Relaxed surfaces of SbCaCuSn3Hf3Pt3 (R3m)

Miller indices refer to the conventional cell with roughly a = 4.5 Å, c = 45.1 Å. A slab's termination, or an adsorbate's site, needn't be the most stable one. Unless it was free, the lattice is the bulk crystal's, which may come from another functional.

A (0001) slab (1 Ca, 1 Cu, 3 Hf, 3 Pt, 1 Sb and 3 Sn atoms), relaxed in r2SCAN with the first 6 atoms held:
12
Lattice="4.4941 0 0 -2.2471 3.892 0 0 0 27.9512" pbc="T T F"
Hf 0 2.595 11.143
Pt 2.247 1.297 12.119
Sn 0 0 12.994
Hf 2.247 1.297 14.828
Pt 0 0 15.761
Sn 0 2.595 16.625
Ca 0 0 7.305
Cu 0 2.595 8.582
Sn 2.247 1.297 9.3
Hf 0 0 18.523
Pt 0 2.595 19.319
Sb 2.247 1.297 20.276

A (11-20) slab (5 Ca, 5 Cu, 15 Hf, 15 Pt, 5 Sb and 15 Sn atoms), relaxed in r2SCAN:
60
Lattice="7.784 0 0 2.5947 14.8251 0 0 0 24.0082" pbc="T T F"
Sn 7.864 11.024 7.19
Ca 5.158 1.898 7.28
Sn 5.273 7.463 7.295
Sn 2.533 3.972 7.393
Sb 2.705 14.791 7.386
Cu 7.893 2.98 7.535
Hf 7.775 5.712 7.625
Hf 2.597 9.356 7.597
Pt 2.542 6.693 7.679
Pt 5.161 10.284 7.661
Hf 5.207 12.967 7.654
Pt 7.747 13.74 7.696
Sb 3.903 0.2 9.743
Ca 1.271 1.972 9.724
Cu 3.879 3.053 9.662
Sn 6.431 3.825 9.664
Hf 3.883 5.705 9.721
Hf 6.468 9.356 9.712
Pt 6.495 6.595 9.784
Sn 9.034 7.558 9.816
Pt 9.077 10.275 9.764
Sn 3.849 11.156 9.806
Hf 9.087 13.033 9.758
Pt 3.944 13.831 9.812
Sb 7.78 0.129 12.004
Ca 5.166 2.041 12.004
Cu 7.773 3.036 12.004
Sn 2.59 3.88 12.004
Hf 7.762 5.628 12.004
Pt 2.569 6.631 12.004
Sn 5.176 7.524 12.004
Hf 2.588 9.353 12.004
Pt 5.182 10.276 12.004
Sn 7.773 11.151 12.004
Hf 5.236 13.02 12.004
Pt 7.786 13.872 12.004
Pt 6.495 6.595 14.224
Sn 9.034 7.558 14.192
Pt 9.077 10.275 14.245
Sn 3.849 11.156 14.203
Pt 3.944 13.831 14.196
Sb 3.903 0.2 14.266
Ca 1.271 1.972 14.284
Cu 3.879 3.053 14.346
Sn 6.431 3.825 14.345
Hf 3.883 5.705 14.287
Hf 6.468 9.356 14.296
Hf 9.087 13.033 14.25
Pt 2.542 6.693 16.329
Pt 5.161 10.284 16.348
Pt 7.747 13.74 16.312
Hf 7.775 5.712 16.383
Hf 2.597 9.356 16.411
Hf 5.207 12.967 16.354
Cu 7.893 2.98 16.473
Sn 2.533 3.972 16.616
Sb 2.705 14.791 16.622
Ca 5.158 1.898 16.728
Sn 5.273 7.463 16.713
Sn 7.864 11.024 16.818

A (0001) slab (2 Ca, 2 Cu, 6 Hf, 6 Pt, 2 Sb and 6 Sn atoms), relaxed in r2SCAN with the first 10 atoms held:
24
Lattice="4.4941 0 0 0 7.784 0 0 0 29.8451" pbc="T T F"
Pt 2.247 1.297 12.119
Pt 0 5.189 12.119
Sn 0 0 12.994
Sn 2.247 3.892 12.994
Hf 2.247 1.297 14.828
Hf 0 5.189 14.828
Pt 0 0 15.761
Pt 2.247 3.892 15.761
Sn 0 2.595 16.625
Sn 2.247 6.487 16.625
Ca 0 7.731 7.516
Cu 0 2.644 8.663
Cu 2.247 6.407 8.68
Sn 2.247 1.365 9.26
Sn 0 5.144 9.304
Hf 0 2.594 11.163
Hf 2.247 6.488 11.19
Hf 2.247 3.907 18.516
Hf 0 7.769 18.517
Pt 0 2.594 19.296
Pt 2.247 6.487 19.314
Sb 2.247 1.276 20.43
Sb 0 5.229 20.47
Ca 0 2.674 22.141

A (10-17) slab (4 Ca, 4 Cu, 12 Hf, 12 Pt, 4 Sb and 12 Sn atoms), relaxed in r2SCAN with the first 18 atoms held:
48
Lattice="4.4941 0 0 -2.2471 17.3855 0 0 0 28.6482" pbc="T T F"
Sb 0 11.387 12.029
Pt 0 6.041 12.262
Hf 0 0.748 12.461
Sn 2.247 7.455 12.917
Pt 2.247 2.258 13.058
Ca 0 14.357 13.253
Sn 0 3.682 13.707
Cu 2.247 15.931 13.81
Hf 2.247 10.413 14.148
Sn 0 17.287 14.501
Pt 0 11.784 14.829
Hf 0 6.601 14.961
Sb 2.247 13.42 15.348
Pt 2.247 8.074 15.581
Hf 2.247 2.781 15.78
Sn 0 9.488 16.236
Pt 0 4.291 16.376
Ca 2.247 16.39 16.572
Hf 2.247 6.314 7.735
Pt 0 7.63 8.3
Hf 0 2.52 8.415
Sb 2.247 9.241 8.667
Pt 2.247 3.937 8.906
Hf 0 16.172 9.364
Sn 0 5.344 9.634
Ca 2.247 12.259 9.628
Pt 0 0.211 9.705
Sn 2.247 1.645 10.405
Cu 0 13.833 10.477
Hf 0 8.407 10.854
Sn 2.247 15.194 11.158
Pt 2.247 9.776 11.52
Hf 2.247 4.567 11.644
Sn 2.247 5.723 16.981
Cu 2.247 0.559 17.169
Hf 0 12.507 17.483
Sn 0 1.926 17.884
Pt 2.247 13.809 18.04
Hf 2.247 8.661 18.315
Sb 0 15.4 18.648
Pt 0 10.107 18.85
Hf 0 4.887 19.088
Sn 2.247 11.526 19.359
Pt 2.247 6.3 19.621
Ca 2.247 0.703 20.02
Sn 0 7.729 20.143
Cu 0 2.693 20.44
Sn 2.247 3.825 20.867

A (10-14) slab (3 Ca, 3 Cu, 9 Hf, 9 Pt, 3 Sb and 9 Sn atoms), relaxed in r2SCAN with the first 12 atoms held:
36
Lattice="4.4941 0 0 0 15.7071 0 0 0 24.2535" pbc="T T F"
Ca 2.247 1.47 11.183
Hf 0 5.328 11.208
Hf 2.247 9.235 11.215
Hf 0 13.133 11.225
Cu 0 2.891 12.061
Pt 2.247 6.678 12.11
Pt 0 10.544 12.131
Pt 2.247 14.329 12.181
Sb 0 0.111 13.034
Sn 2.247 4.071 13.022
Sn 0 7.932 13.045
Sn 2.247 11.787 13.07
Ca 0 0.081 7.263
Hf 0 7.965 7.657
Hf 2.247 11.843 7.731
Hf 2.247 4.089 7.757
Cu 2.247 1.549 8.335
Pt 0 5.408 8.403
Pt 2.247 9.246 8.407
Pt 0 13.052 8.48
Sn 0 2.741 9.308
Sb 2.247 14.551 9.328
Sn 2.247 6.669 9.386
Sn 0 10.504 9.406
Ca 0 2.711 14.879
Hf 2.247 6.574 14.943
Hf 0 10.528 14.925
Hf 2.247 14.46 14.932
Pt 0 7.923 15.725
Pt 2.247 11.83 15.759
Pt 0 15.638 15.761
Cu 2.247 4.093 15.965
Sn 0 5.343 16.499
Sn 2.247 9.211 16.481
Sn 0 13.098 16.53
Sb 2.247 1.355 16.574
